Relaxed structures: HfPd6Al

In HfPd6Al, one Hf atom in 4 was replaced by Sc, Zr or Ta. All runs used one cell of 32 atoms, in which the atoms and the lattice relaxed.

HfPd6Al (P4/mmm), relaxed in r2SCAN:
{"group": "P4/mmm", "cell": {"a": 3.944, "c": 7.794}, "sites": [["Al", "1b", 0, 0, 0.5], ["Hf", "1a", 0, 0, 0], ["Pd", "1c", 0.5, 0.5, 0], ["Pd", "1d", 0.5, 0.5, 0.5], ["Pd", "4i", 0, 0.5, 0.2561]]}

HfPd6Al (P4/mmm), relaxed in PBEsol:
{"group": "P4/mmm", "cell": {"a": 3.92, "c": 7.745}, "sites": [["Al", "1b", 0, 0, 0.5], ["Hf", "1a", 0, 0, 0], ["Pd", "1c", 0.5, 0.5, 0], ["Pd", "1d", 0.5, 0.5, 0.5], ["Pd", "4i", 0, 0.5, 0.2559]]}

HfPd6Al (P4/mmm), relaxed in r2SCAN+D3(BJ)-ATM:
{"group": "P4/mmm", "cell": {"a": 3.933, "c": 7.774}, "sites": [["Al", "1b", 0, 0, 0.5], ["Hf", "1a", 0, 0, 0], ["Pd", "1c", 0.5, 0.5, 0], ["Pd", "1d", 0.5, 0.5, 0.5], ["Pd", "4i", 0, 0.5, 0.2562]]}

HfPd6Al (P4/mmm), relaxed in HSE06:
{"group": "P4/mmm", "cell": {"a": 3.942, "c": 7.815}, "sites": [["Al", "1b", 0, 0, 0.5], ["Hf", "1a", 0, 0, 0], ["Pd", "1c", 0.5, 0.5, 0], ["Pd", "1d", 0.5, 0.5, 0.5], ["Pd", "4i", 0, 0.5, 0.2557]]}

Sc substituting for Hf in HfPd6Al (P4/mmm), 1 in 4, relaxed in r2SCAN:
{"group": "I4/mmm", "cell": {"a": 7.885, "c": 15.585}, "sites": [["Al", "4d", 0, 0.5, 0.25], ["Al", "4e", 0, 0, 0.249], ["Hf", "2b", 0, 0, 0.5], ["Hf", "4c", 0, 0.5, 0], ["Pd", "8f", 0.25, 0.25, 0.25], ["Pd", "8h", 0.2497, 0.2497, 0.5], ["Pd", "16n", 0, 0.2496, 0.3718], ["Pd", "16n", 0, 0.2513, 0.1288], ["Sc", "2a", 0, 0, 0]]}

Sc substituting for Hf in HfPd6Al (P4/mmm), 1 in 4, relaxed in PBEsol:
{"group": "I4/mmm", "cell": {"a": 7.831, "c": 15.504}, "sites": [["Al", "4d", 0, 0.5, 0.25], ["Al", "4e", 0, 0, 0.249], ["Hf", "2b", 0, 0, 0.5], ["Hf", "4c", 0, 0.5, 0], ["Pd", "8f", 0.25, 0.25, 0.25], ["Pd", "8h", 0.2498, 0.2498, 0.5], ["Pd", "16n", 0, 0.2497, 0.3719], ["Pd", "16n", 0, 0.251, 0.1285], ["Sc", "2a", 0, 0, 0]]}

Sc substituting for Hf in HfPd6Al (P4/mmm), 1 in 4, relaxed in r2SCAN+D3(BJ)-ATM:
{"group": "I4/mmm", "cell": {"a": 7.864, "c": 15.534}, "sites": [["Al", "4d", 0, 0.5, 0.25], ["Al", "4e", 0, 0, 0.249], ["Hf", "2b", 0, 0, 0.5], ["Hf", "4c", 0, 0.5, 0], ["Pd", "8f", 0.25, 0.25, 0.25], ["Pd", "8h", 0.2497, 0.2497, 0.5], ["Pd", "16n", 0, 0.2496, 0.3717], ["Pd", "16n", 0, 0.2512, 0.1288], ["Sc", "2a", 0, 0, 0]]}

Sc substituting for Hf in HfPd6Al (P4/mmm), 1 in 4, relaxed in HSE06:
{"group": "I4/mmm", "cell": {"a": 7.887, "c": 15.606}, "sites": [["Al", "4d", 0, 0.5, 0.25], ["Al", "4e", 0, 0, 0.2489], ["Hf", "2b", 0, 0, 0.5], ["Hf", "4c", 0, 0.5, 0], ["Pd", "8f", 0.25, 0.25, 0.25], ["Pd", "8h", 0.2495, 0.2495, 0.5], ["Pd", "16n", 0, 0.2495, 0.3719], ["Pd", "16n", 0, 0.2515, 0.1286], ["Sc", "2a", 0, 0, 0]]}

Zr substituting for Hf in HfPd6Al (P4/mmm), 1 in 4, relaxed in r2SCAN:
{"group": "I4/mmm", "cell": {"a": 7.895, "c": 15.59}, "sites": [["Al", "4d", 0, 0.5, 0.25], ["Al", "4e", 0, 0, 0.2498], ["Hf", "2b", 0, 0, 0.5], ["Hf", "4c", 0, 0.5, 0], ["Pd", "8f", 0.25, 0.25, 0.25], ["Pd", "8h", 0.2495, 0.2495, 0.5], ["Pd", "16n", 0, 0.2497, 0.3719], ["Pd", "16n", 0, 0.2508, 0.1284], ["Zr", "2a", 0, 0, 0]]}

Zr substituting for Hf in HfPd6Al (P4/mmm), 1 in 4, relaxed in PBEsol:
{"group": "I4/mmm", "cell": {"a": 7.846, "c": 15.489}, "sites": [["Al", "4d", 0, 0.5, 0.25], ["Al", "4e", 0, 0, 0.2498], ["Hf", "2b", 0, 0, 0.5], ["Hf", "4c", 0, 0.5, 0], ["Pd", "8f", 0.25, 0.25, 0.25], ["Pd", "8h", 0.2496, 0.2496, 0.5], ["Pd", "16n", 0, 0.2497, 0.372], ["Pd", "16n", 0, 0.2506, 0.1282], ["Zr", "2a", 0, 0, 0]]}

Zr substituting for Hf in HfPd6Al (P4/mmm), 1 in 4, relaxed in r2SCAN+D3(BJ)-ATM:
{"group": "I4/mmm", "cell": {"a": 7.874, "c": 15.547}, "sites": [["Al", "4d", 0, 0.5, 0.25], ["Al", "4e", 0, 0, 0.2498], ["Hf", "2b", 0, 0, 0.5], ["Hf", "4c", 0, 0.5, 0], ["Pd", "8f", 0.25, 0.25, 0.25], ["Pd", "8h", 0.2495, 0.2495, 0.5], ["Pd", "16n", 0, 0.2497, 0.3719], ["Pd", "16n", 0, 0.2508, 0.1285], ["Zr", "2a", 0, 0, 0]]}

Zr substituting for Hf in HfPd6Al (P4/mmm), 1 in 4, relaxed in HSE06:
{"group": "I4/mmm", "cell": {"a": 7.888, "c": 15.625}, "sites": [["Al", "4d", 0, 0.5, 0.25], ["Al", "4e", 0, 0, 0.2499], ["Hf", "2b", 0, 0, 0.5], ["Hf", "4c", 0, 0.5, 0], ["Pd", "8f", 0.25, 0.25, 0.25], ["Pd", "8h", 0.2498, 0.2498, 0.5], ["Pd", "16n", 0, 0.2498, 0.3722], ["Pd", "16n", 0, 0.2505, 0.1281], ["Zr", "2a", 0, 0, 0]]}

Ta substituting for Hf in HfPd6Al (P4/mmm), 1 in 4, relaxed in r2SCAN:
{"group": "I4/mmm", "cell": {"a": 7.877, "c": 15.549}, "sites": [["Al", "4d", 0, 0.5, 0.25], ["Al", "4e", 0, 0, 0.2516], ["Hf", "2b", 0, 0, 0.5], ["Hf", "4c", 0, 0.5, 0], ["Pd", "8f", 0.25, 0.25, 0.25], ["Pd", "8h", 0.2473, 0.2473, 0], ["Pd", "16n", 0, 0.2468, 0.1267], ["Pd", "16n", 0, 0.2508, 0.3725], ["Ta", "2a", 0, 0, 0]]}

Ta substituting for Hf in HfPd6Al (P4/mmm), 1 in 4, relaxed in PBEsol:
{"group": "I4/mmm", "cell": {"a": 7.833, "c": 15.443}, "sites": [["Al", "4d", 0, 0.5, 0.25], ["Al", "4e", 0, 0, 0.2515], ["Hf", "2b", 0, 0, 0.5], ["Hf", "4c", 0, 0.5, 0], ["Pd", "8f", 0.25, 0.25, 0.25], ["Pd", "8h", 0.2474, 0.2474, 0], ["Pd", "16n", 0, 0.2469, 0.1267], ["Pd", "16n", 0, 0.2508, 0.3726], ["Ta", "2a", 0, 0, 0]]}

Ta substituting for Hf in HfPd6Al (P4/mmm), 1 in 4, relaxed in r2SCAN+D3(BJ)-ATM:
{"group": "I4/mmm", "cell": {"a": 7.855, "c": 15.51}, "sites": [["Al", "4d", 0, 0.5, 0.25], ["Al", "4e", 0, 0, 0.2515], ["Hf", "2b", 0, 0, 0.5], ["Hf", "4c", 0, 0.5, 0], ["Pd", "8f", 0.25, 0.25, 0.25], ["Pd", "8h", 0.2474, 0.2474, 0], ["Pd", "16n", 0, 0.2469, 0.1268], ["Pd", "16n", 0, 0.2508, 0.3724], ["Ta", "2a", 0, 0, 0]]}

Ta substituting for Hf in HfPd6Al (P4/mmm), 1 in 4, relaxed in HSE06:
{"group": "I4/mmm", "cell": {"a": 7.867, "c": 15.586}, "sites": [["Al", "4d", 0, 0.5, 0.25], ["Al", "4e", 0, 0, 0.2514], ["Hf", "2b", 0, 0, 0.5], ["Hf", "4c", 0, 0.5, 0], ["Pd", "8f", 0.25, 0.25, 0.25], ["Pd", "8h", 0.2471, 0.2471, 0], ["Pd", "16n", 0, 0.2466, 0.1264], ["Pd", "16n", 0, 0.2508, 0.3728], ["Ta", "2a", 0, 0, 0]]}
